Relaxed surfaces of TlCuO2 (R-3m)

Miller indices refer to the conventional cell with roughly a = 3.5 Å, c = 17.4 Å. A slab's termination, or an adsorbate's site, needn't be the most stable one. Unless it was free, the lattice is the bulk crystal's, which may come from another functional.

A (01-12) slab (3 Cu, 6 O and 3 Tl atoms), relaxed in RPBE:
12
Lattice="3.6105 0 0 0 6.2945 0 0 0 21.5133" pbc="T T F"
O 0 0.398 7.197
Cu 0 2.113 7.811
Tl 1.805 5.421 7.836
O 0 3.873 8.316
O 1.805 5.634 10.197
Cu 1.805 1.076 10.757
Tl 0 4.224 10.757
O 1.805 2.814 11.317
O 0 4.574 13.198
Cu 0 0.04 13.702
Tl 1.805 3.026 13.677
O 0 1.754 14.316

A (01-12) slab with CO added as an adsorbate (1 C, 6 Cu, 13 O and 6 Tl atoms), relaxed in RPBE with the first 14 atoms held:
26
Lattice="-7.2209 0 0 -3.6105 -6.2945 0 0 0 21.5133" pbc="T T F"
O -7.221 -5.896 5.947
O -3.61 -5.896 5.947
Cu -7.221 -4.182 6.561
Cu -3.61 -4.182 6.561
Tl -5.416 -0.873 6.586
Tl -1.805 -0.873 6.586
O -7.221 -2.421 7.066
O -3.61 -2.421 7.066
O -5.416 -0.661 8.947
O -1.805 -0.661 8.947
Cu -9.026 -5.218 9.507
Cu -5.416 -5.218 9.507
Tl -7.221 -2.071 9.507
Tl -3.61 -2.071 9.507
O -9.026 -3.485 10.059
O -5.416 -3.482 10.086
O -7.249 -1.766 11.994
O -3.582 -1.766 11.993
Tl -9.026 -3.397 12.405
Tl -5.415 -3.198 12.425
Cu -3.334 -0.055 12.722
Cu -0.277 -0.056 12.723
O -7.169 -4.534 13.062
O -3.662 -4.534 13.062
C -1.805 -0.252 14.023
O -1.806 -0.426 15.175

A (01-12) slab with CO added as an adsorbate (1 C, 6 Cu, 13 O and 6 Tl atoms), relaxed in RPBE with the first 14 atoms held:
26
Lattice="-7.2209 0 0 -3.6105 -6.2945 0 0 0 21.5133" pbc="T T F"
O -7.221 -5.896 5.947
O -3.61 -5.896 5.947
Cu -7.221 -4.182 6.561
Cu -3.61 -4.182 6.561
Tl -5.416 -0.873 6.586
Tl -1.805 -0.873 6.586
O -7.221 -2.421 7.066
O -3.61 -2.421 7.066
O -5.416 -0.661 8.947
O -1.805 -0.661 8.947
Cu -9.026 -5.218 9.507
Cu -5.416 -5.218 9.507
Tl -7.221 -2.071 9.507
Tl -3.61 -2.071 9.507
O -9.026 -3.482 10.07
O -5.416 -3.482 10.068
O -7.22 -1.717 11.947
O -3.611 -1.716 11.948
Tl -9.027 -3.259 12.435
Tl -5.415 -3.266 12.426
Cu -7.223 -6.251 12.457
Cu -3.608 -6.252 12.454
O -7.222 -4.537 13.072
O -3.609 -4.538 13.068
C -1.62 -2.186 16.174
O -1.406 -2.129 17.292

A (01-12) slab with CO added as an adsorbate (1 C, 6 Cu, 13 O and 6 Tl atoms), relaxed in RPBE with the first 14 atoms held:
26
Lattice="-7.2209 0 0 -3.6105 -6.2945 0 0 0 21.5133" pbc="T T F"
O -7.221 -5.896 5.947
O -3.61 -5.896 5.947
Cu -7.221 -4.182 6.561
Cu -3.61 -4.182 6.561
Tl -5.416 -0.873 6.586
Tl -1.805 -0.873 6.586
O -7.221 -2.421 7.066
O -3.61 -2.421 7.066
O -5.416 -0.661 8.947
O -1.805 -0.661 8.947
Cu -9.026 -5.218 9.507
Cu -5.416 -5.218 9.507
Tl -7.221 -2.071 9.507
Tl -3.61 -2.071 9.507
O -9.035 -3.483 10.049
O -5.408 -3.482 10.052
O -7.223 -1.776 11.933
O -3.603 -1.796 12.04
Tl -9.034 -3.37 12.397
Tl -5.426 -3.344 12.4
Cu -0.017 -0.03 12.46
O -7.228 -4.604 12.953
O -3.634 -4.624 13.096
Cu -3.546 -0.286 13.251
C -3.435 -0.326 15.088
O -3.387 -0.252 16.234

A (01-12) slab with CO added as an adsorbate (1 C, 6 Cu, 13 O and 6 Tl atoms), relaxed in RPBE with the first 14 atoms held:
26
Lattice="-7.2209 0 0 -3.6105 -6.2945 0 0 0 21.5133" pbc="T T F"
O -7.221 -5.896 5.947
O -3.61 -5.896 5.947
Cu -7.221 -4.182 6.561
Cu -3.61 -4.182 6.561
Tl -5.416 -0.873 6.586
Tl -1.805 -0.873 6.586
O -7.221 -2.421 7.066
O -3.61 -2.421 7.066
O -5.416 -0.661 8.947
O -1.805 -0.661 8.947
Cu -9.026 -5.218 9.507
Cu -5.416 -5.218 9.507
Tl -7.221 -2.071 9.507
Tl -3.61 -2.071 9.507
O -9.027 -3.482 10.082
O -5.416 -3.493 10.094
O -7.256 -1.719 11.959
O -3.577 -1.717 11.959
Tl -1.807 -3.041 12.414
Cu -6.641 -0.105 12.542
Cu -4.194 -0.106 12.547
Tl -5.417 -3.453 12.591
O -9.03 -5.152 13.213
O -2.332 -3.544 16.284
C -9.473 -4.691 16.532
O -9.395 -5.832 16.796

A (01-12) slab with CO2H added as an adsorbate (1 C, 6 Cu, 1 H, 14 O and 6 Tl atoms), relaxed in RPBE with the first 14 atoms held:
28
Lattice="-7.2209 0 0 -3.6105 -6.2945 0 0 0 21.5133" pbc="T T F"
O -7.221 -5.896 5.947
O -3.61 -5.896 5.947
Cu -7.221 -4.182 6.561
Cu -3.61 -4.182 6.561
Tl -5.416 -0.873 6.586
Tl -1.805 -0.873 6.586
O -7.221 -2.421 7.066
O -3.61 -2.421 7.066
O -5.416 -0.661 8.947
O -1.805 -0.661 8.947
Cu -9.026 -5.218 9.507
Cu -5.416 -5.218 9.507
Tl -7.221 -2.071 9.507
Tl -3.61 -2.071 9.507
O -9.04 -3.496 10.109
O -5.407 -3.497 10.108
O -7.229 -1.692 11.932
O -3.581 -1.816 12.099
Tl -8.959 -3.187 12.466
Tl -5.495 -3.22 12.491
Cu -3.633 -0.045 12.584
Cu -7.167 -0.149 12.855
O -7.285 -4.593 13.096
O -3.455 -4.818 13.798
C -3.401 -4.891 15.131
O -3.24 -3.63 15.658
O -3.485 -5.902 15.813
H -3.202 -3.751 16.624

A (01-12) slab with CO2H added as an adsorbate (1 C, 6 Cu, 1 H, 14 O and 6 Tl atoms), relaxed in RPBE with the first 14 atoms held:
28
Lattice="-7.2209 0 0 -3.6105 -6.2945 0 0 0 21.5133" pbc="T T F"
O -7.221 -5.896 5.947
O -3.61 -5.896 5.947
Cu -7.221 -4.182 6.561
Cu -3.61 -4.182 6.561
Tl -5.416 -0.873 6.586
Tl -1.805 -0.873 6.586
O -7.221 -2.421 7.066
O -3.61 -2.421 7.066
O -5.416 -0.661 8.947
O -1.805 -0.661 8.947
Cu -9.026 -5.218 9.507
Cu -5.416 -5.218 9.507
Tl -7.221 -2.071 9.507
Tl -3.61 -2.071 9.507
O -8.993 -3.484 10.131
O -5.432 -3.482 10.071
Cu -10.738 -6.138 11.338
O -3.681 -1.79 11.942
Tl -5.324 -3.372 12.435
Cu -3.635 -0.01 12.371
Tl -9.04 -3.368 12.524
O -3.519 -4.737 12.723
O -7.564 -1.335 12.654
O -7.16 -4.561 12.915
H -3.651 -5.673 13.907
C -0.709 -1.174 13.933
O -1.395 -2.068 14.499
O -0.341 -0.097 14.593

A (01-12) slab (6 Cu, 12 O and 6 Tl atoms), relaxed in RPBE with the first 14 atoms held:
24
Lattice="-7.2209 0 0 -3.6105 -6.2945 0 0 0 21.5133" pbc="T T F"
O -7.221 -5.896 5.947
O -3.61 -5.896 5.947
Cu -7.221 -4.182 6.561
Cu -3.61 -4.182 6.561
Tl -5.416 -0.873 6.586
Tl -1.805 -0.873 6.586
O -7.221 -2.421 7.066
O -3.61 -2.421 7.066
O -5.416 -0.661 8.947
O -1.805 -0.661 8.947
Cu -9.026 -5.218 9.507
Cu -5.416 -5.218 9.507
Tl -7.221 -2.071 9.507
Tl -3.61 -2.071 9.507
O -9.024 -3.483 10.069
O -5.414 -3.483 10.069
O -7.216 -1.732 11.953
O -3.607 -1.732 11.951
Tl -9.014 -3.28 12.432
Tl -5.403 -3.282 12.431
Cu -7.213 -6.268 12.46
Cu -3.6 -6.27 12.466
O -7.206 -4.551 13.069
O -3.595 -4.555 13.075
